Relaxed surfaces of Sm2Rh5FeB2 (P4/mbm)

Miller indices refer to the conventional cell with roughly a = 9.6 Å, c = 3.2 Å. A slab's termination, or an adsorbate's site, needn't be the most stable one. Unless it was free, the lattice is the bulk crystal's, which may come from another functional.

A (201) slab (16 B, 8 Fe, 40 Rh and 16 Sm atoms, net moment 31.6 μB), relaxed in r2SCAN:
80
Lattice="9.5586 0 0 0 11.4745 0 0 0 26.0361" pbc="T T F"
Sm 7.245 4.558 8.151
Rh 0.155 3.39 8.337
Sm 6.646 10.18 8.302
Fe 0.14 0.814 8.366
Rh 4.322 8.637 8.355
B 1.199 5.074 8.632
B 3.836 10.587 8.658
Rh 7.451 1.778 8.993
Rh 6.815 7.409 9.008
Sm 1.617 8.852 9.013
Sm 2.986 3.03 9.107
Rh 4.849 0.93 9.229
Rh 9.474 6.622 9.162
Rh 2.24 0.223 9.504
Rh 2.681 6.144 9.549
B 5.87 2.884 9.757
B 8.357 8.546 9.755
Rh 8.922 10.602 10.169
Rh 5.394 4.939 10.28
Fe 0.021 1.875 10.472
Fe 4.799 7.546 10.552
Rh 0.655 4.449 10.706
Rh 4.248 10.109 10.688
B 3.681 0.836 11.029
B 1.186 6.606 10.977
Sm 6.555 0.389 11.308
Sm 7.854 6.073 11.292
Rh 7.45 3.299 11.378
Rh 6.909 9.027 11.394
Rh 0.034 8.393 11.631
Rh 4.773 2.677 11.675
Rh 2.135 2.089 12.033
Rh 2.699 7.854 12.037
Sm 1.723 10.607 12.032
Sm 3.099 4.888 12.063
B 5.935 4.507 12.402
B 8.443 10.229 12.371
Rh 8.95 0.87 12.895
Rh 5.451 6.611 12.91
Fe 0.021 3.502 12.98
Rh 4.171 0.416 13.141
Rh 0.671 6.15 13.127
Fe 4.801 9.259 13.056
B 1.155 8.253 13.634
B 3.663 2.532 13.665
Sm 6.502 2.154 14.004
Rh 7.479 4.907 13.999
Sm 7.878 7.873 13.974
Rh 6.914 10.672 14.004
Rh 4.813 4.368 14.405
Rh 9.552 10.084 14.361
Rh 2.129 3.734 14.642
Sm 1.775 0.897 14.728
Sm 3.075 6.688 14.744
Rh 2.671 9.462 14.658
B 8.46 0.45 15.007
B 5.965 6.155 15.059
Rh 9.027 2.652 15.349
Rh 5.434 8.312 15.33
Fe 0.019 5.215 15.484
Fe 4.801 10.886 15.564
Rh 0.615 7.822 15.756
Rh 4.143 2.159 15.867
B 3.578 4.215 16.281
B 1.091 9.877 16.279
Rh 7.019 1.063 16.532
Rh 7.46 6.617 16.488
Rh 0.07 0.357 16.807
Rh 4.695 6.139 16.874
Sm 7.765 9.731 16.929
Sm 6.396 3.909 17.023
Rh 2.036 5.352 17.028
Rh 2.672 10.983 17.043
B 8.615 2.174 17.378
B 5.978 7.687 17.404
Fe 4.92 0.472 17.67
Sm 1.866 2.581 17.734
Rh 9.101 4.124 17.681
Rh 4.935 9.371 17.699
Sm 2.466 8.203 17.885

A (201) slab (16 B, 8 Fe, 40 Rh and 16 Sm atoms, net moment 31.9 μB), relaxed in r2SCAN with the first 32 atoms held:
80
Lattice="9.5586 0 0 0 11.4745 0 0 0 25.8788" pbc="T T F"
B 3.621 2.547 11.015
B 1.158 8.284 11.015
Sm 6.467 2.106 11.307
Rh 7.453 4.938 11.332
Sm 7.871 7.844 11.307
Rh 6.884 10.675 11.332
Rh 4.779 4.39 11.696
Rh 0 10.127 11.696
Sm 1.687 0.936 12.085
Rh 2.105 3.842 12.06
Sm 3.092 6.673 12.085
Rh 2.674 9.579 12.06
B 8.4 0.495 12.377
B 5.937 6.233 12.377
Rh 8.901 2.636 12.861
Rh 5.437 8.373 12.861
Fe 0 5.268 13.018
Fe 4.779 11.005 13.018
Rh 4.122 2.162 13.175
Rh 0.658 7.899 13.175
B 3.621 4.303 13.659
B 1.158 10.04 13.659
Rh 6.884 0.956 13.976
Sm 6.467 3.862 13.951
Rh 7.453 6.694 13.976
Sm 7.871 9.6 13.951
Rh 0 0.409 14.34
Rh 4.779 6.146 14.34
Sm 1.687 2.692 14.729
Rh 2.105 5.598 14.704
Sm 3.092 8.429 14.729
Rh 2.674 11.335 14.704
Sm 6.836 0.496 8.177
Sm 7.502 6.233 8.177
Fe 0.09 2.348 8.34
Rh 0.252 4.887 8.31
Fe 4.69 8.086 8.34
Rh 4.528 10.624 8.31
B 3.766 0.987 8.596
B 1.013 6.724 8.596
Rh 7.456 3.41 8.963
Rh 6.882 9.147 8.963
Sm 3.009 4.806 9.093
Sm 1.77 10.543 9.093
Rh 4.825 2.68 9.217
Rh 9.513 8.417 9.217
Rh 2.195 1.985 9.51
Rh 2.584 7.722 9.51
B 5.923 4.576 9.748
B 8.415 10.313 9.748
Rh 8.909 0.855 10.225
Rh 5.429 6.592 10.225
Fe 0.002 3.552 10.456
Fe 4.777 9.289 10.456
Rh 4.183 0.396 10.688
Rh 0.597 6.133 10.688
B 8.405 2.204 15.034
B 5.933 7.941 15.034
Rh 8.941 4.426 15.364
Rh 5.396 10.163 15.364
Fe 4.803 1.293 15.556
Fe 9.535 7.031 15.556
Rh 4.094 3.912 15.766
Rh 0.685 9.649 15.766
B 1.208 0.266 16.287
B 3.571 6.003 16.287
Rh 6.952 2.696 16.487
Rh 7.386 8.434 16.487
Rh 0.057 2.147 16.834
Rh 4.722 7.884 16.834
Sm 6.349 5.634 16.934
Sm 7.989 11.371 16.934
Rh 2.754 1.431 17.054
Rh 2.025 7.169 17.054
B 8.523 3.904 17.382
B 5.815 9.641 17.382
Rh 5.319 0.119 17.701
Sm 1.801 4.42 17.681
Rh 9.019 5.856 17.701
Sm 2.978 10.157 17.681

A (311) slab (20 B, 10 Fe, 50 Rh and 20 Sm atoms, net moment 39.6 μB), relaxed in r2SCAN:
100
Lattice="10.0718 0 0 -3.0007 13.1541 0 0 0 26.3439" pbc="T T F"
Rh 2.808 13.01 8.101
Sm -0.137 7.91 8.154
Sm 4.531 10.037 8.176
B 1.415 4.239 8.512
Sm -0.438 2.154 8.68
Rh 2.324 2.357 8.748
Sm 4.249 4.383 8.744
Rh -0.522 5.194 8.81
B 6.795 1.415 8.92
Rh 1.948 6.339 8.926
Rh 7.043 9.128 8.937
B 6.932 11.254 8.915
Rh 5.469 12.797 8.915
Fe 6.995 6.363 8.959
Rh 6.945 3.597 9.131
Fe 0.485 12.966 9.076
Rh 4.569 7.438 9.241
B 2.64 8.417 9.348
Rh 1.763 10.415 9.371
Rh -2.054 12.952 9.882
Rh 4.951 1.782 9.997
Sm -0.996 10.298 10.338
B 0.422 6.212 10.411
Rh 1.432 4.129 10.615
Sm 3.47 12.207 10.683
Rh -1.524 7.286 10.8
B 9.122 0.155 10.911
Rh 1.007 8.336 10.927
Rh 6.137 10.995 10.893
Rh 7.582 1.717 10.975
B 5.896 3.441 10.968
Fe 2.502 1.732 11.114
Fe 6.051 8.322 11.079
Rh 5.935 5.592 11.189
Rh 3.586 9.372 11.199
Sm 8.713 4.279 11.287
Sm 3.156 6.347 11.415
B 1.636 10.418 11.551
Rh 0.641 12.48 11.573
Rh 0.028 1.828 12.035
Rh 4.021 3.692 12.081
B -0.578 8.262 12.531
Rh 0.411 6.212 12.616
Sm -2.078 12.251 12.715
Sm 5.462 1.162 12.859
Rh 7.59 9.302 12.966
Rh 5.196 13.073 12.966
B 8.159 2.148 13.138
Fe 1.535 3.77 13.172
Rh 6.571 3.77 13.172
B 4.983 5.392 13.206
Rh 0.035 10.347 13.172
Fe 5.071 10.347 13.172
Rh 4.945 7.622 13.378
Rh 2.551 11.392 13.378
Sm 7.68 6.378 13.485
Sm 2.147 8.444 13.629
Rh 2.659 1.328 13.728
B 0.647 12.432 13.813
Rh 9.12 3.848 14.263
Rh 3.042 5.712 14.309
Rh -0.572 8.214 14.771
B -1.567 10.276 14.792
Sm -0.086 1.193 14.929
Sm 4.429 3.261 15.056
Rh 6.555 11.322 15.145
Rh 7.206 1.948 15.155
Fe 0.568 5.808 15.23
Fe 4.09 12.372 15.265
B 7.246 4.099 15.376
Rh 5.56 5.823 15.369
B 4.02 7.385 15.433
Rh -0.938 12.358 15.417
Rh 4.594 0.254 15.544
Rh 4.004 9.699 15.45
Rh 1.638 3.411 15.729
Sm 6.671 8.488 15.661
B 2.648 1.328 15.933
Sm 1.065 10.396 16.006
Rh 8.191 5.758 16.346
Rh 2.123 7.742 16.462
Rh -1.694 10.279 16.973
B -2.57 12.277 16.996
Rh 8.572 0.102 17.103
Rh 6.197 3.943 17.213
Fe -0.416 7.728 17.268
Rh 1.122 1.201 17.418
Fe 6.146 1.177 17.385
B 6.347 6.125 17.424
Rh 4.672 7.897 17.429
B 3.209 9.44 17.429
Rh 3.098 11.566 17.407
Rh 3.592 2.346 17.534
Sm 8.893 3.157 17.6
Rh 0.746 5.183 17.595
Sm 3.508 5.386 17.664
B 1.656 3.301 17.832
Rh 7.333 7.684 18.243
Sm 5.61 10.658 18.168
Sm 0.207 12.784 18.19

A (111) slab (16 B, 8 Fe, 40 Rh and 16 Sm atoms, net moment 33.8 μB), relaxed in r2SCAN with the first 30 atoms held:
80
Lattice="10.0718 0 0 1.0002 10.022 0 0 0 26.7681" pbc="T T F"
Sm 6.47 1.298 11.447
Rh 1.037 2.32 11.631
Rh 7.947 5.813 11.631
B 2.436 6.764 11.766
Rh 3.66 0.677 12.027
Rh 6.573 8.585 12.027
B 9.17 1.533 12.462
B 6.972 3.962 12.462
Sm 5.137 5.99 12.462
Sm 1.934 9.528 12.462
Rh 2.411 4.818 12.897
Rh 10.569 6.932 12.897
B 4.635 8.753 13.158
Rh 5.033 3.175 13.292
Rh 9.196 9.704 13.292
Sm 9.673 4.197 13.476
Fe 2.535 2.295 13.898
Rh 7.571 2.295 13.898
Rh 3.035 7.306 13.898
Fe 8.071 7.306 13.898
Sm 5.47 0.393 14.32
Rh 10.109 1.414 14.504
Rh 6.947 4.908 14.504
B 1.436 5.858 14.638
Rh 5.573 7.68 14.9
Rh 3.66 9.794 14.9
B 8.17 0.628 15.335
B 5.972 3.056 15.335
Sm 4.137 5.084 15.335
Sm 0.934 8.622 15.335
Sm 1.59 5.997 7.656
Sm 7.462 2.196 8.375
Rh 9.499 4.04 8.398
Fe 4.346 3.891 8.521
Fe 9.84 8.949 8.521
Rh 4.917 9.009 8.473
B 3.44 7.672 9.016
Rh 2.03 3.338 9.064
Rh 9.059 6.7 9.064
Sm 1.821 0.496 9.161
Sm 6.211 6.774 9.161
Rh 4.626 1.621 9.385
Rh 7.608 9.454 9.385
B 10.131 2.486 9.626
B 8.016 4.823 9.626
Rh 3.401 5.751 9.999
Rh 1.525 7.824 9.999
B 5.606 9.633 10.312
Rh 9.206 0.607 10.397
Rh 6.054 4.09 10.397
Sm 0.615 5.115 10.666
Rh 4.034 8.21 11.043
Rh 8.516 3.15 11.055
Fe 3.523 3.172 11.122
Fe 9.042 8.202 11.122
Rh 1.461 3.955 15.711
Rh 9.617 6.072 15.711
Rh 3.995 2.29 16.033
B 3.749 7.952 15.995
Rh 8.211 8.759 16.033
Fe 1.532 1.489 16.624
Sm 8.595 3.222 16.582
Fe 7.17 6.388 16.624
Rh 6.53 1.353 16.825
Rh 2.067 6.429 16.784
Rh 9.144 0.436 17.223
Rh 5.878 4.044 17.223
B 0.539 5.046 17.452
Rh 4.742 6.797 17.547
Rh 2.699 9.054 17.547
Sm 5.518 9.553 17.705
B 4.92 2.326 17.957
B 8.339 9.676 17.957
Rh 0.668 3.192 18.327
Rh 8.778 5.358 18.327
B 3.068 7.335 18.462
Rh 3.091 1.676 18.569
Sm 3.111 4.399 18.611
Sm 10.222 7.67 18.611
Rh 7.511 7.92 18.569

A (101) slab (16 B, 8 Fe, 40 Rh and 16 Sm atoms, net moment 32.8 μB), relaxed in r2SCAN:
80
Lattice="9.5586 0 0 0 10.0718 0 0 0 27.3298" pbc="T T F"
Sm 3.102 2.613 7.795
Rh 4.183 8.13 8.224
B 5.961 2.48 8.483
Sm 6.517 9.52 8.549
Rh 0.033 6.204 8.59
Rh 6.772 6.756 8.584
Rh 2.861 5.645 8.893
Sm 1.494 8.393 8.858
B 3.713 9.96 8.948
Fe 9.539 1.418 9.043
Rh 0.987 3.624 9.231
Rh 5.312 4.149 9.301
B 8.336 7.645 9.573
Rh 4.722 1.499 9.886
Rh 7.341 2.076 9.864
Rh 2.16 0.889 10.082
Fe 4.795 6.612 10.141
Sm 7.992 4.745 10.166
B 1.26 5.625 10.191
Rh 8.801 9.566 10.522
Rh 4.114 9.051 10.855
Sm 3.045 3.623 10.97
B 5.906 3.18 11.178
Rh 6.862 7.682 11.245
Rh 0.011 7.067 11.332
Fe 0.019 2.06 11.391
Rh 2.68 6.493 11.697
B 3.6 0.917 11.84
Sm 6.404 0.363 11.937
Rh 5.439 5.051 12.13
Rh 0.66 4.546 12.283
Sm 1.634 9.159 12.276
B 8.379 8.65 12.504
Rh 7.442 3.098 12.714
Rh 4.763 2.498 12.982
Fe 4.772 7.55 12.995
Rh 2.094 1.89 13.155
B 1.166 6.453 13.225
Sm 7.877 5.904 13.329
Rh 8.857 0.514 13.552
Rh 4.078 10.024 13.778
Sm 3.098 4.634 14.001
B 5.945 4.084 14.104
Rh 6.873 8.648 14.175
Fe 9.551 2.987 14.335
Rh 9.542 8.039 14.348
Rh 2.663 7.44 14.615
B 3.599 1.888 14.826
Rh 5.439 5.991 15.047
Sm 6.413 1.379 15.054
Rh 0.66 5.486 15.2
Sm 1.624 0.103 15.393
B 8.379 9.621 15.489
Rh 7.459 4.044 15.633
Fe 4.798 8.478 15.939
Rh 4.79 3.47 15.998
Rh 2.083 2.855 16.084
B 1.127 7.357 16.151
Sm 7.825 6.914 16.359
Rh 8.893 1.486 16.475
Rh 4.022 0.971 16.808
B 6.04 4.912 17.139
Fe 0.016 3.925 17.189
Sm 3.212 5.792 17.164
Rh 6.939 9.648 17.248
Rh 9.501 9.038 17.444
Rh 2.562 8.461 17.466
B 3.557 2.892 17.757
Rh 0.532 6.389 18.029
Rh 5.766 6.914 18.099
Fe 4.759 9.119 18.286
B 8.492 0.577 18.381
Rh 7.64 4.892 18.437
Sm 6.273 2.144 18.472
Rh 1.993 3.781 18.746
Rh 4.813 4.333 18.74
Sm 1.738 1.017 18.781
B 1.182 8.057 18.847
Rh 8.962 2.407 19.105
Sm 7.881 7.925 19.535
